Relaxed surfaces of Ti33N40 (P-1)

Miller indices refer to the conventional cell with roughly a = 6.6 Å, b = 6.6 Å, c = 16.9 Å, alpha = 85.5°, beta = 80.9°, gamma = 90.0°. A slab's termination, or an adsorbate's site, needn't be the most stable one. Unless it was free, the lattice is the bulk crystal's, which may come from another functional.

A (001) slab (40 N and 33 Ti atoms), relaxed in r2SCAN with the first 37 atoms held:
73
Lattice="6.6431 0 0 0.0005 6.6477 0 0 0 29.2829" pbc="T T F"
Ti 3.918 2.011 11.432
N 5.895 1.359 11.509
N 2.018 2.752 11.511
Ti 6.627 3.256 11.463
Ti 2.675 4.719 11.457
N 0.635 5.238 11.498
Ti 5.381 5.996 11.46
N 3.409 6.629 11.512
N 4.649 3.994 11.594
N 3.976 2.001 13.539
Ti 3.318 0.069 13.608
Ti 5.977 1.337 13.608
Ti 1.994 2.606 13.608
N 6.637 3.331 13.606
N 2.656 4.661 13.608
Ti 0.696 5.383 13.561
N 5.319 5.991 13.61
N 1.336 0.674 13.677
Ti 4.617 3.94 13.655
N 0.664 5.329 15.622
N 6.06 1.316 15.707
N 1.903 2.693 15.703
N 4.677 4.085 15.718
N 3.294 6.571 15.704
Ti 1.394 0.664 15.784
Ti 6.575 3.326 15.756
Ti 2.637 4.604 15.759
Ti 5.328 6.067 15.753
Ti 3.304 0.085 17.816
N 1.378 0.758 17.797
Ti 5.903 1.321 17.809
N 3.984 2.005 17.812
Ti 2.068 2.692 17.813
N 6.59 3.254 17.784
Ti 4.674 3.939 17.803
N 2.735 4.612 17.783
N 5.23 6.042 17.784
N 4.648 3.989 7.157
N 5.834 1.378 7.384
Ti 3.954 2.021 7.443
N 2.037 2.807 7.391
N 0.614 5.176 7.383
N 3.464 6.603 7.388
Ti 6.613 3.299 7.454
Ti 2.681 4.691 7.451
Ti 5.353 5.967 7.454
N 1.328 0.668 9.44
Ti 6.065 1.338 9.421
N 3.938 1.94 9.382
Ti 1.993 2.575 9.41
N 0.058 3.284 9.396
N 2.601 4.706 9.393
Ti 0.658 5.402 9.427
N 5.36 6.047 9.393
Ti 3.238 6.646 9.415
N 0.663 5.33 19.83
Ti 1.335 0.592 19.859
N 6.043 1.293 19.901
N 1.924 2.721 19.901
Ti 6.631 3.418 19.852
N 4.699 4.07 19.902
Ti 2.573 4.656 19.857
Ti 5.399 6.004 19.855
N 3.27 6.591 19.901
Ti 3.286 0.037 21.835
Ti 5.952 1.311 21.833
Ti 2.013 2.705 21.834
Ti 4.685 3.987 21.832
N 1.376 0.82 21.898
N 6.592 3.192 21.896
N 2.798 4.615 21.895
N 5.17 6.04 21.896
N 3.984 2.002 22.131

A (001) slab (40 N and 33 Ti atoms), relaxed in r2SCAN with the first 36 atoms held:
73
Lattice="6.6431 0 0 0.0005 6.6477 0 0 0 29.4" pbc="T T F"
Ti 3.304 0.085 11.627
N 1.378 0.758 11.608
Ti 5.903 1.321 11.62
N 3.984 2.005 11.623
Ti 2.068 2.692 11.624
N 6.59 3.254 11.595
Ti 4.674 3.939 11.614
N 2.735 4.612 11.594
N 5.23 6.042 11.595
Ti 1.352 0.607 13.677
N 6.068 1.289 13.674
N 1.899 2.724 13.673
Ti 6.613 3.403 13.672
N 4.703 4.094 13.675
Ti 2.583 4.641 13.676
N 0.663 5.33 13.674
Ti 5.385 6.02 13.675
N 3.268 6.565 13.674
Ti 3.295 0.082 15.743
N 1.383 0.771 15.744
Ti 5.909 1.317 15.741
N 3.984 2.006 15.741
Ti 2.059 2.695 15.742
N 6.585 3.242 15.739
Ti 4.673 3.931 15.74
N 2.747 4.609 15.741
N 5.222 6.051 15.742
Ti 1.354 0.609 17.81
N 6.069 1.288 17.81
N 1.9 2.723 17.808
Ti 6.616 3.406 17.806
N 4.701 4.095 17.809
Ti 2.584 4.641 17.808
N 0.662 5.33 17.808
Ti 5.386 6.019 17.806
N 3.266 6.566 17.808
N 3.985 2.005 7.234
N 1.326 0.679 7.399
N 0.002 3.331 7.396
N 2.659 4.666 7.396
N 5.31 5.992 7.396
Ti 0.664 5.329 7.486
Ti 3.341 0.045 7.556
Ti 5.945 1.362 7.556
Ti 2.024 2.647 7.556
Ti 4.627 3.967 7.555
N 0.664 5.33 9.392
N 6.044 1.33 9.498
N 1.926 2.681 9.498
N 4.66 4.066 9.496
N 3.31 6.592 9.498
Ti 1.404 0.68 9.592
Ti 6.566 3.328 9.586
Ti 2.66 4.589 9.586
Ti 5.309 6.07 9.585
N 3.985 2.007 19.843
Ti 3.314 0.096 19.869
N 1.381 0.745 19.917
Ti 5.893 1.336 19.868
Ti 2.077 2.678 19.869
N 6.59 3.269 19.916
Ti 4.656 3.916 19.868
N 2.723 4.614 19.916
N 5.247 6.049 19.916
Ti 1.36 0.659 21.848
Ti 6.611 3.357 21.847
Ti 2.633 4.636 21.847
Ti 5.336 6.025 21.847
N 6.123 1.296 21.909
N 1.848 2.718 21.91
N 4.697 4.146 21.909
N 3.275 6.515 21.909
N 0.665 5.33 22.146
